Relaxed structures from a DFT study of MoI3 adsorbed on Si-terminated hexagonal MoSi2(10-11)

They can include metastable forms and reference structures, such as a clean host or a free molecule. Learned potentials proposed many of the starting structures, and made any amorphous part.

A slab (I3Mo19Si42), relaxed in rev-vdW-DF2 with the first 27 atoms held:
64
Lattice="10.3614 0 0 -1.1248 10.3002 0 0 0 22.5" pbc="T T F"
Si 4.466 0.665 6
Si 9.451 2.389 6.018
Si 7.545 4.098 6
Si 2.169 5.822 6.018
Si 0.262 7.532 6
Si 5.248 9.255 6.018
Si 1.502 1.751 6.596
Si 4.58 5.184 6.596
Si 7.659 8.617 6.596
Si 7.383 1.099 7.139
Mo 5.476 2.832 7.148
Si 0.1 4.532 7.139
Mo 8.555 6.265 7.148
Si 3.179 7.965 7.139
Mo 1.273 9.699 7.148
Mo 9.818 0.487 7.717
Mo 2.536 3.92 7.717
Mo 5.614 7.354 7.717
Si 3.408 1.566 8.296
Mo 8.417 3.292 8.287
Si 6.487 4.999 8.296
Mo 1.134 6.726 8.287
Si -0.796 8.433 8.296
Mo 4.213 10.159 8.287
Si 0.491 2.657 8.839
Si 3.57 6.09 8.839
Si 6.649 9.524 8.839
Si 1.373 0.377 9.407
Si 6.358 2.079 9.414
Si 4.465 3.801 9.37
Si 9.461 5.533 9.406
Si 7.552 7.244 9.351
Si 2.147 9.015 9.408
Si 4.535 8.325 10.038
Si 8.783 1.455 10.067
Si 1.484 4.913 10.105
Mo 2.342 2.57 10.487
Si 7.364 4.231 10.476
Mo 8.527 9.397 10.52
Si 4.286 0.839 10.605
Mo 5.408 5.968 10.588
Si 0.043 7.702 10.641
Mo 2.461 7.091 11.023
Mo 6.734 0.172 11.175
Mo 9.79 3.589 11.16
Mo 5.284 3.039 11.58
Mo 8.273 6.425 11.564
Mo 1.145 9.959 11.663
Si 6.326 8.075 11.812
Si 0.316 1.263 11.87
Si 3.459 4.735 11.938
Si 7.665 2.436 12.213
Si 3.528 9.247 12.209
Si 0.295 5.808 12.259
Si 8.746 0.075 12.828
Si 3.24 1.852 12.822
Si 6.662 4.879 12.847
Si 1.44 3.57 12.864
Si 4.159 6.984 12.932
Si 8.608 8.276 13.061
Mo 2.153 5.851 13.805
I 0.729 8.632 14.223
I 6.253 5.21 15.319
I 1.88 5.546 16.401

A slab (I3Mo19Si42), relaxed in rev-vdW-DF2 with the first 27 atoms held:
64
Lattice="10.3614 0 0 -1.1248 10.3002 0 0 0 22.5" pbc="T T F"
Si 4.466 0.665 6
Si 9.451 2.389 6.018
Si 7.545 4.098 6
Si 2.169 5.822 6.018
Si 0.262 7.532 6
Si 5.248 9.255 6.018
Si 1.502 1.751 6.596
Si 4.58 5.184 6.596
Si 7.659 8.617 6.596
Si 7.383 1.099 7.139
Mo 5.476 2.832 7.148
Si 0.1 4.532 7.139
Mo 8.555 6.265 7.148
Si 3.179 7.965 7.139
Mo 1.273 9.699 7.148
Mo 9.818 0.487 7.717
Mo 2.536 3.92 7.717
Mo 5.614 7.354 7.717
Si 3.408 1.566 8.296
Mo 8.417 3.292 8.287
Si 6.487 4.999 8.296
Mo 1.134 6.726 8.287
Si -0.796 8.433 8.296
Mo 4.213 10.159 8.287
Si 0.491 2.657 8.839
Si 3.57 6.09 8.839
Si 6.649 9.524 8.839
Si 7.551 7.233 9.349
Si 1.401 0.39 9.366
Si 6.379 2.089 9.398
Si 4.501 3.781 9.364
Si 9.421 5.527 9.409
Si 2.16 8.963 9.392
Si 8.814 1.447 10.018
Si 1.443 4.91 10.066
Si 4.55 8.316 10.072
Mo 5.446 5.962 10.504
Si 0.084 7.672 10.539
Mo 8.484 9.391 10.491
Si 4.293 0.807 10.556
Mo 2.404 2.577 10.555
Si 7.324 4.263 10.672
Mo 6.708 0.17 11.199
Mo 9.784 3.615 11.151
Mo 2.5 7.105 11.175
Si 3.408 4.748 11.532
Mo 8.358 6.517 11.603
Mo 1.032 9.857 11.575
Mo 5.271 2.933 11.665
Si 6.488 8.209 11.661
Si 0.25 1.207 11.853
Si 7.763 2.307 12.14
Si 3.463 9.286 12.228
Si 0.337 5.927 12.279
Si 9.419 8.586 12.811
Si 1.16 3.586 12.872
Si 7.702 10.291 12.911
Si 3.065 1.257 12.97
Si 6.337 6.187 13.045
Si 3.986 6.378 13.15
Mo 3.406 3.49 13.627
I 6.224 3.395 14.342
I 3.006 5.598 15.552
I 2.979 1.507 15.728

A slab (I3Mo19Si42), relaxed in rev-vdW-DF2 with the first 27 atoms held:
64
Lattice="10.3614 0 0 -1.1248 10.3002 0 0 0 22.5" pbc="T T F"
Si 4.466 0.665 6
Si 9.451 2.389 6.018
Si 7.545 4.098 6
Si 2.169 5.822 6.018
Si 0.262 7.532 6
Si 5.248 9.255 6.018
Si 1.502 1.751 6.596
Si 4.58 5.184 6.596
Si 7.659 8.617 6.596
Si 7.383 1.099 7.139
Mo 5.476 2.832 7.148
Si 0.1 4.532 7.139
Mo 8.555 6.265 7.148
Si 3.179 7.965 7.139
Mo 1.273 9.699 7.148
Mo 9.818 0.487 7.717
Mo 2.536 3.92 7.717
Mo 5.614 7.354 7.717
Si 3.408 1.566 8.296
Mo 8.417 3.292 8.287
Si 6.487 4.999 8.296
Mo 1.134 6.726 8.287
Si -0.796 8.433 8.296
Mo 4.213 10.159 8.287
Si 0.491 2.657 8.839
Si 3.57 6.09 8.839
Si 6.649 9.524 8.839
Si 1.386 0.365 9.366
Si 6.386 2.099 9.39
Si 4.481 3.809 9.371
Si 9.438 5.514 9.415
Si 7.543 7.217 9.415
Si 2.165 8.968 9.408
Si 1.487 4.882 10.009
Si 8.786 1.466 10.059
Si 4.558 8.323 10.077
Si 4.256 0.796 10.525
Mo 2.36 2.548 10.483
Si 0.088 7.661 10.506
Si 7.359 4.254 10.611
Mo 5.476 5.982 10.584
Mo 8.491 9.38 10.554
Mo 6.672 0.222 11.111
Mo 9.812 3.594 11.142
Mo 2.495 7.038 11.116
Mo 5.234 2.949 11.581
Mo 1.069 9.904 11.601
Mo 8.47 6.444 11.716
Si 6.467 8.177 11.746
Si 3.289 4.662 11.797
Si 0.396 1.294 11.887
Si 7.632 2.407 12.232
Si 0.514 5.776 12.181
Si 3.453 9.367 12.258
Si 8.677 0.214 12.658
Si -0.685 8.464 12.713
Si 3.195 1.681 12.811
Si 1.512 3.453 12.899
Si 4.089 7.034 12.912
Si 5.561 4.75 13.058
Mo 6.246 6.862 13.801
I 8.478 5.285 14.369
I 7.676 9.197 14.921
I 5.193 6.765 16.342

A slab (I3Mo19Si42), relaxed in rev-vdW-DF2 with the first 27 atoms held:
64
Lattice="10.3614 0 0 -1.1248 10.3002 0 0 0 22.5" pbc="T T F"
Si 4.466 0.665 6
Si 9.451 2.389 6.018
Si 7.545 4.098 6
Si 2.169 5.822 6.018
Si 0.262 7.532 6
Si 5.248 9.255 6.018
Si 1.502 1.751 6.596
Si 4.58 5.184 6.596
Si 7.659 8.617 6.596
Si 7.383 1.099 7.139
Mo 5.476 2.832 7.148
Si 0.1 4.532 7.139
Mo 8.555 6.265 7.148
Si 3.179 7.965 7.139
Mo 1.273 9.699 7.148
Mo 9.818 0.487 7.717
Mo 2.536 3.92 7.717
Mo 5.614 7.354 7.717
Si 3.408 1.566 8.296
Mo 8.417 3.292 8.287
Si 6.487 4.999 8.296
Mo 1.134 6.726 8.287
Si -0.796 8.433 8.296
Mo 4.213 10.159 8.287
Si 0.491 2.657 8.839
Si 3.57 6.09 8.839
Si 6.649 9.524 8.839
Si 1.391 0.364 9.374
Si 6.344 2.09 9.435
Si 4.484 3.796 9.369
Si 9.442 5.553 9.423
Si 7.548 7.242 9.369
Si 2.173 8.995 9.419
Si 8.74 1.47 10.037
Si 1.448 4.887 10.076
Si 4.566 8.35 10.073
Mo 2.38 2.531 10.504
Mo 5.403 5.983 10.501
Mo 8.52 9.424 10.472
Si 7.366 4.26 10.556
Si 0.083 7.671 10.599
Si 4.277 0.845 10.7
Mo 9.769 3.619 11.129
Mo 2.514 7.053 11.09
Mo 6.718 0.17 11.194
Mo 5.33 3.099 11.62
Mo 8.359 6.515 11.608
Mo 1.031 9.892 11.624
Si 3.34 4.682 11.723
Si 0.175 1.253 11.784
Si 6.442 8.102 11.854
Si 7.714 2.392 12.222
Si 3.473 9.192 12.261
Si 0.402 5.853 12.357
Si 6.466 5.22 12.746
Si 9.362 8.579 12.827
Si 4.374 6.806 12.853
Si 7.633 10.277 12.856
Si 2.349 1.578 13.025
Si 1.125 3.551 12.986
Mo 2.413 5.557 13.873
I 4.198 3.182 14.419
I 2.027 7.886 15.173
I 0.579 4.248 15.645

A slab (I3Mo19Si42), relaxed in rev-vdW-DF2 with the first 27 atoms held:
64
Lattice="10.3614 0 0 -1.1248 10.3002 0 0 0 22.5" pbc="T T F"
Si 4.466 0.665 6
Si 9.451 2.389 6.018
Si 7.545 4.098 6
Si 2.169 5.822 6.018
Si 0.262 7.532 6
Si 5.248 9.255 6.018
Si 1.502 1.751 6.596
Si 4.58 5.184 6.596
Si 7.659 8.617 6.596
Si 7.383 1.099 7.139
Mo 5.476 2.832 7.148
Si 0.1 4.532 7.139
Mo 8.555 6.265 7.148
Si 3.179 7.965 7.139
Mo 1.273 9.699 7.148
Mo 9.818 0.487 7.717
Mo 2.536 3.92 7.717
Mo 5.614 7.354 7.717
Si 3.408 1.566 8.296
Mo 8.417 3.292 8.287
Si 6.487 4.999 8.296
Mo 1.134 6.726 8.287
Si -0.796 8.433 8.296
Mo 4.213 10.159 8.287
Si 0.491 2.657 8.839
Si 3.57 6.09 8.839
Si 6.649 9.524 8.839
Si 1.394 0.362 9.342
Si 6.364 2.101 9.388
Si 4.479 3.824 9.37
Si 9.457 5.532 9.405
Si 7.57 7.224 9.388
Si 2.142 8.947 9.408
Si 1.523 4.886 10.021
Si 8.754 1.46 10.061
Si 4.527 8.331 10.077
Si 4.271 0.802 10.528
Mo 2.332 2.526 10.482
Si 7.386 4.237 10.546
Mo 8.522 9.416 10.537
Mo 5.475 6.004 10.557
Si 0.034 7.702 10.693
Mo 6.685 0.235 11.124
Mo 9.799 3.609 11.174
Mo 2.493 7.05 11.156
Mo 5.253 2.977 11.568
Si 6.484 8.227 11.602
Mo 1.085 9.95 11.584
Si 0.34 1.348 11.674
Mo 8.336 6.363 11.674
Si 3.322 4.626 11.83
Si 0.473 5.736 12.143
Si 7.698 2.399 12.256
Si 3.428 9.363 12.268
Si 3.263 1.731 12.806
Si 6.22 4.737 12.845
Si 1.531 3.427 12.905
Si 8.447 0.04 12.961
Si 4.17 7.027 12.952
Si -0.814 9.715 13.177
Mo 6.481 6.934 13.582
I 9.238 6.693 14.435
I 6.262 9.277 15.226
I 4.16 5.918 15.393
